Relaxed structures from a DFT study of the reaction HCOOH* → COOH* + H* on Mo(110) precovered with 5.3 Cl per nm²

They can include metastable forms and reference structures, such as a clean host or a free molecule. Learned potentials proposed many of the starting structures, and made any amorphous part.

A slab (Cl6Mo64), relaxed in rev-vdW-DF2 with the first 32 atoms held:
70
Lattice="10.9074 0 0 -3.6358 10.2836 0 0 0 22.5" pbc="T T F"
Mo 0 0 6
Mo 2.727 0 6
Mo 5.454 0 6
Mo 8.181 0 6
Mo -0.909 2.571 6
Mo 1.818 2.571 6
Mo 4.545 2.571 6
Mo 7.272 2.571 6
Mo -1.818 5.142 6
Mo 0.909 5.142 6
Mo 3.636 5.142 6
Mo 6.363 5.142 6
Mo -2.727 7.713 6
Mo 0 7.713 6
Mo 2.727 7.713 6
Mo 5.454 7.713 6
Mo 0.909 1.285 8.226
Mo 3.636 1.285 8.226
Mo 6.363 1.285 8.226
Mo 9.089 1.285 8.226
Mo 0 3.856 8.226
Mo 2.727 3.856 8.226
Mo 5.454 3.856 8.226
Mo 8.181 3.856 8.226
Mo -0.909 6.427 8.226
Mo 1.818 6.427 8.226
Mo 4.545 6.427 8.226
Mo 7.272 6.427 8.226
Mo -1.818 8.998 8.226
Mo 0.909 8.998 8.226
Mo 3.636 8.998 8.226
Mo 6.363 8.998 8.226
Mo 4.515 2.566 10.447
Mo 2.734 0.013 10.453
Mo 1.814 2.566 10.458
Mo 7.29 2.564 10.503
Mo 9.994 2.571 10.468
Mo 0.94 5.145 10.451
Mo 3.643 5.144 10.467
Mo 6.367 5.129 10.463
Mo 9.078 5.146 10.488
Mo -2.728 7.728 10.452
Mo 0.005 7.714 10.454
Mo 2.74 7.692 10.454
Mo 5.479 7.709 10.457
Mo 1.821 10.28 10.464
Mo 4.546 10.27 10.458
Mo 7.262 10.281 10.46
Mo 3.713 1.227 12.646
Mo 0.938 1.288 12.584
Mo 6.26 1.326 12.617
Mo 5.508 3.823 12.605
Mo -0.025 3.881 12.599
Mo -0.84 6.403 12.58
Mo 1.752 6.456 12.644
Mo 4.488 6.471 12.604
Mo -1.787 8.93 12.611
Mo 0.871 8.984 12.578
Mo 3.69 8.977 12.615
Mo 6.346 9.022 12.614
Mo 9.177 1.233 12.716
Mo 2.728 3.857 12.682
Mo 8.196 3.883 12.696
Mo 7.273 6.419 12.701
Cl 7.468 0.342 14.541
Cl 2.398 2.054 14.565
Cl 9.618 2.962 14.591
Cl 6.753 4.775 14.597
Cl 3.064 5.614 14.578
Cl 7.636 8.229 14.569
